Relaxed crystal structures

CsMgTeBr (P-42m), relaxed in r2SCAN+rVV10:
{"group": "P-42m", "cell": {"a": 6.499, "c": 14.342}, "sites": [["Mg", "1c", 0, 0, 0.5], ["Mg", "1d", 0.5, 0.5, 0], ["Mg", "2e", 0.5, 0, 0], ["Te", "4n", 0.2525, 0.2525, 0.1127], ["Cs", "4n", 0.2633, 0.2633, 0.7241], ["Br", "4n", 0.2258, 0.2258, 0.4037]]}

CsMgTeF (P-42m), relaxed in r2SCAN+rVV10:
{"group": "P-42m", "cell": {"a": 6.375, "c": 12.903}, "sites": [["Cs", "4n", 0.2434, 0.2434, 0.3101], ["Mg", "1a", 0, 0, 0], ["Mg", "1b", 0.5, 0.5, 0.5], ["Mg", "2e", 0.5, 0, 0], ["Te", "4n", 0.2483, 0.2483, 0.8718], ["F", "4n", 0.3321, 0.3321, 0.5833]]}

LiMg7Te7Cl (P-4), relaxed in r2SCAN+rVV10:
{"group": "P-4", "cell": {"a": 12.759, "c": 12.731}, "sites": [["Mg", "1a", 0, 0, 0], ["Mg", "1b", 0, 0, 0.5], ["Mg", "1c", 0.5, 0.5, 0], ["Mg", "1d", 0.5, 0.5, 0.5], ["Mg", "2g", 0, 0.5, -0.0055], ["Mg", "2g", 0, 0.5, 0.4994], ["Mg", "4h", 0.2457, 0.2526, -0.0019], ["Mg", "4h", 0.2483, 0.243, 0.5048], ["Li", "4h", 0.2541, 0.0019, 0.2548], ["Mg", "4h", -0.002, 0.2458, 0.2505], ["Mg", "4h", 0.249, 0.5021, 0.2485], ["Mg", "4h", 0.5032, 0.2429, 0.2511], ["Cl", "4h", 0.1016, 0.1257, 0.1029], ["Te", "4h", 0.3737, 0.3708, 0.1259], ["Te", "4h", 0.6321, 0.1182, 0.1256], ["Te", "4h", 0.1216, 0.63, 0.1202], ["Te", "4h", 0.1172, 0.1237, 0.6333], ["Te", "4h", 0.3741, 0.3742, 0.6262], ["Te", "4h", 0.6297, 0.1262, 0.6291], ["Te", "4h", 0.124, 0.6264, 0.6245]]}

Mg8Te7S (P-43m), relaxed in r2SCAN+rVV10:
{"group": "P-43m", "cell": {"a": 12.672}, "sites": [["Mg", "1a", 0, 0, 0], ["Mg", "1b", 0.5, 0.5, 0.5], ["Mg", "3c", 0, 0.5, 0.5], ["Mg", "3d", 0.5, 0, 0], ["Mg", "12i", 0.2347, 0.2347, 0.0121], ["Mg", "12i", 0.2469, 0.2469, 0.5024], ["S", "4e", 0.1163, 0.1163, 0.1163], ["Te", "4e", 0.626, 0.626, 0.626], ["Te", "12i", 0.3702, 0.3702, 0.1225], ["Te", "12i", 0.1215, 0.1215, 0.6335]]}

Mg8Te7S (P-43m), relaxed in HSEsol:
{"group": "P-43m", "cell": {"a": 12.649}, "sites": [["Mg", "1a", 0, 0, 0], ["Mg", "1b", 0.5, 0.5, 0.5], ["Mg", "3c", 0, 0.5, 0.5], ["Mg", "3d", 0.5, 0, 0], ["Mg", "12i", 0.2347, 0.2347, 0.012], ["Mg", "12i", 0.2469, 0.2469, 0.5023], ["S", "4e", 0.1165, 0.1165, 0.1165], ["Te", "4e", 0.6261, 0.6261, 0.6261], ["Te", "12i", 0.3702, 0.3702, 0.1227], ["Te", "12i", 0.1213, 0.1213, 0.6336]]}

Mg27Te23S4 (F-43m), relaxed in r2SCAN+rVV10:
{"group": "F-43m", "cell": {"a": 18.958}, "sites": [["Mg", "4a", 0, 0, 0], ["Mg", "48h", 0.1581, 0.1581, 0.0079], ["Mg", "24f", 0.3324, 0, 0], ["Mg", "16e", 0.3323, 0.3323, 0.3323], ["Mg", "16e", 0.6661, 0.6661, 0.6661], ["S", "16e", 0.0787, 0.0787, 0.0787], ["Te", "24g", 0.0806, 0.25, 0.25], ["Te", "48h", 0.0822, 0.0822, 0.7545], ["Te", "4d", 0.75, 0.75, 0.75], ["Te", "16e", 0.4163, 0.4163, 0.4163]]}

Mg27Te17Se6S4 (F-43m), relaxed in r2SCAN+rVV10:
{"group": "F-43m", "cell": {"a": 18.628}, "sites": [["Mg", "4a", 0, 0, 0], ["Mg", "48h", 0.1637, 0.1637, 0.0133], ["Mg", "24f", 0.3328, 0, 0], ["Mg", "16e", 0.3276, 0.3276, 0.3276], ["Mg", "16e", 0.6656, 0.6656, 0.6656], ["S", "16e", 0.082, 0.082, 0.082], ["Se", "24g", 0.0873, 0.25, 0.25], ["Te", "48h", 0.0823, 0.0823, 0.7556], ["Te", "4d", 0.75, 0.75, 0.75], ["Te", "16e", 0.4132, 0.4132, 0.4132]]}

Mg27Te16Se7S4 (F-43m), relaxed in r2SCAN+rVV10:
{"group": "F-43m", "cell": {"a": 18.568}, "sites": [["Mg", "4a", 0, 0, 0], ["Mg", "48h", 0.1637, 0.1637, 0.0129], ["Mg", "24f", 0.3327, 0, 0], ["Mg", "16e", 0.3275, 0.3275, 0.3275], ["Mg", "16e", 0.6706, 0.6706, 0.6706], ["S", "16e", 0.0818, 0.0818, 0.0818], ["Se", "24g", 0.0871, 0.25, 0.25], ["Te", "48h", 0.0834, 0.0834, 0.7549], ["Se", "4d", 0.75, 0.75, 0.75], ["Te", "16e", 0.4131, 0.4131, 0.4131]]}

Mg27Te16Se7S4 (R3m), relaxed in r2SCAN+rVV10:
{"group": "R3m", "cell": {"a": 13.115, "c": 32.14}, "sites": [["Mg", "3a", 0, 0, 0], ["Mg", "3a", 0, 0, 0.3265], ["Mg", "3a", 0, 0, 0.6728], ["Mg", "18c", 0.6544, 0.6607, 0.3362], ["Mg", "9b", 0.8887, 0.1113, 0.106], ["Mg", "9b", 0.2113, 0.7887, 0.4423], ["Mg", "9b", 0.8984, 0.1016, 0.4483], ["Mg", "9b", 0.7718, 0.2282, 0.2236], ["Mg", "9b", 0.1017, 0.8983, 0.224], ["Mg", "9b", 0.1102, 0.8898, 0.5476], ["Se", "3a", 0, 0, 0.9195], ["S", "3a", 0, 0, 0.2498], ["Te", "3a", 0, 0, 0.5838], ["Te", "18c", 0.6652, 0.6667, 0.2501], ["Se", "9b", 0.8903, 0.1097, 0.0261], ["Se", "9b", 0.2231, 0.7769, 0.3623], ["Te", "9b", 0.8887, 0.1113, 0.362], ["Te", "9b", 0.776, 0.224, 0.1371], ["Te", "9b", 0.1137, 0.8863, 0.1383], ["S", "9b", 0.1075, 0.8925, 0.4707]]}

Mg27Te16Se7S4 (F-43m), relaxed in r2SCAN+rVV10:
{"group": "F-43m", "cell": {"a": 17.122}, "sites": [["Mg", "4b", 0.5, 0.5, 0.5], ["Mg", "24f", 0.1614, 0, 0], ["Mg", "16e", 0.1747, 0.1747, 0.1747], ["Mg", "16e", 0.8323, 0.8323, 0.8323], ["Mg", "48h", 0.3394, 0.3394, 0.4928], ["Se", "4a", 0, 0, 0], ["Se", "24f", 0.337, 0, 0], ["S", "16e", 0.3319, 0.3319, 0.3319], ["Te", "16e", 0.6637, 0.6637, 0.6637], ["Te", "48h", 0.1683, 0.1683, 0.0032]]}
